Relaxed crystal structures

MgTa2S4 (Imm2), relaxed in r2SCAN:
{"group": "Imm2", "cell": {"a": 3.346, "b": 13.377, "c": 5.734}, "sites": [["Mg", "2a", 0, 0, 0], ["Ta", "4d", 0, 0.2522, 0.0098], ["S", "4d", 0, 0.1326, 0.677], ["S", "4d", 0, 0.3688, 0.6741]]}

MgIn2S4 (P-3m1), relaxed in r2SCAN:
{"group": "P-3m1", "cell": {"a": 3.914, "c": 12.851}, "sites": [["Mg", "1a", 0, 0, 0], ["In", "2d", "1/3", "2/3", 0.2861], ["S", "2d", "1/3", "2/3", 0.1008], ["S", "2d", "1/3", "2/3", 0.6273]]}

ZnIn2S4 (P3m1), relaxed in r2SCAN:
{"group": "P3m1", "cell": {"a": 3.889, "c": 12.388}, "sites": [["In", "1a", 0, 0, 0], ["S", "1b", "1/3", "2/3", 0.1248], ["In", "1b", "1/3", "2/3", 0.3216], ["S", "1c", "2/3", "1/3", 0.4071], ["S", "1c", "2/3", "1/3", 0.8994], ["Zn", "1c", "2/3", "1/3", 0.6888], ["S", "1b", "1/3", "2/3", 0.6491]]}

Cd2SnS4 (I-42m), relaxed in r2SCAN:
{"group": "I-42m", "cell": {"a": 5.924, "c": 10.701}, "sites": [["Sn", "2a", 0, 0, 0], ["Cd", "4d", 0, 0.5, 0.25], ["S", "8i", 0.2475, 0.2475, 0.1143]]}

CdIn2S4 (P-3m1), relaxed in r2SCAN:
{"group": "P-3m1", "cell": {"a": 3.977, "c": 12.906}, "sites": [["Cd", "1a", 0, 0, 0], ["In", "2d", "1/3", "2/3", 0.292], ["S", "2d", "1/3", "2/3", 0.1073], ["S", "2d", "1/3", "2/3", 0.6247]]}

Mg2SnS4 (Cmmm), relaxed in r2SCAN:
{"group": "Cmmm", "cell": {"a": 7.428, "b": 10.513, "c": 3.676}, "sites": [["Sn", "2a", 0, 0, 0], ["Mg", "4f", 0.25, 0.25, 0.5], ["S", "4h", 0.2411, 0, 0.5], ["S", "4i", 0, 0.2425, 0]]}

CaIn2S4 (P-3m1), relaxed in LDA:
{"group": "P-3m1", "cell": {"a": 3.959, "c": 12.55}, "sites": [["Ca", "1a", 0, 0, 0], ["In", "2d", "1/3", "2/3", 0.3045], ["S", "2d", "1/3", "2/3", 0.1172], ["S", "2d", "1/3", "2/3", 0.6116]]}

Mg2ZrS4 (Cmmm), relaxed in LDA:
{"group": "Cmmm", "cell": {"a": 7.238, "b": 10.336, "c": 3.616}, "sites": [["Zr", "2a", 0, 0, 0], ["Mg", "4f", 0.25, 0.25, 0.5], ["S", "4h", 0.2457, 0, 0.5], ["S", "4i", 0, 0.2465, 0]]}

Mg2TiS4 (Cmmm), relaxed in r2SCAN:
{"group": "Cmmm", "cell": {"a": 7.376, "b": 10.334, "c": 3.558}, "sites": [["Ti", "2a", 0, 0, 0], ["Mg", "4f", 0.25, 0.25, 0.5], ["S", "4h", 0.2293, 0, 0.5], ["S", "4i", 0, 0.2376, 0]]}

Mg2SnS4 (I4/mmm), relaxed in LDA:
{"group": "I4/mmm", "cell": {"a": 5.172, "c": 10.133}, "sites": [["Sn", "2a", 0, 0, 0], ["Mg", "4d", 0, 0.5, 0.25], ["S", "4c", 0, 0.5, 0], ["S", "4e", 0, 0, 0.2441]]}

Mg2SnS4 (I4/mmm), relaxed in r2SCAN:
{"group": "I4/mmm", "cell": {"a": 5.251, "c": 10.265}, "sites": [["Sn", "2a", 0, 0, 0], ["Mg", "4d", 0, 0.5, 0.25], ["S", "4c", 0, 0.5, 0], ["S", "4e", 0, 0, 0.2405]]}

Mg2TiS4 (Cmmm), relaxed in HSE06:
{"group": "Cmmm", "cell": {"a": 7.39, "b": 10.326, "c": 3.548}, "sites": [["Ti", "2a", 0, 0, 0], ["Mg", "4f", 0.25, 0.25, 0.5], ["S", "4h", 0.2276, 0, 0.5], ["S", "4i", 0, 0.2366, 0]]}

Mg2TiS4 (Cmm2), relaxed in HSE06:
{"group": "Cmm2", "cell": {"a": 7.385, "b": 10.337, "c": 3.547}, "sites": [["Mg", "4c", 0.25, 0.25, 0], ["Ti", "2a", 0, 0, 0.4607], ["S", "4d", 0.2296, 0, 0.0012], ["S", "4e", 0, 0.2359, 0.4998]]}
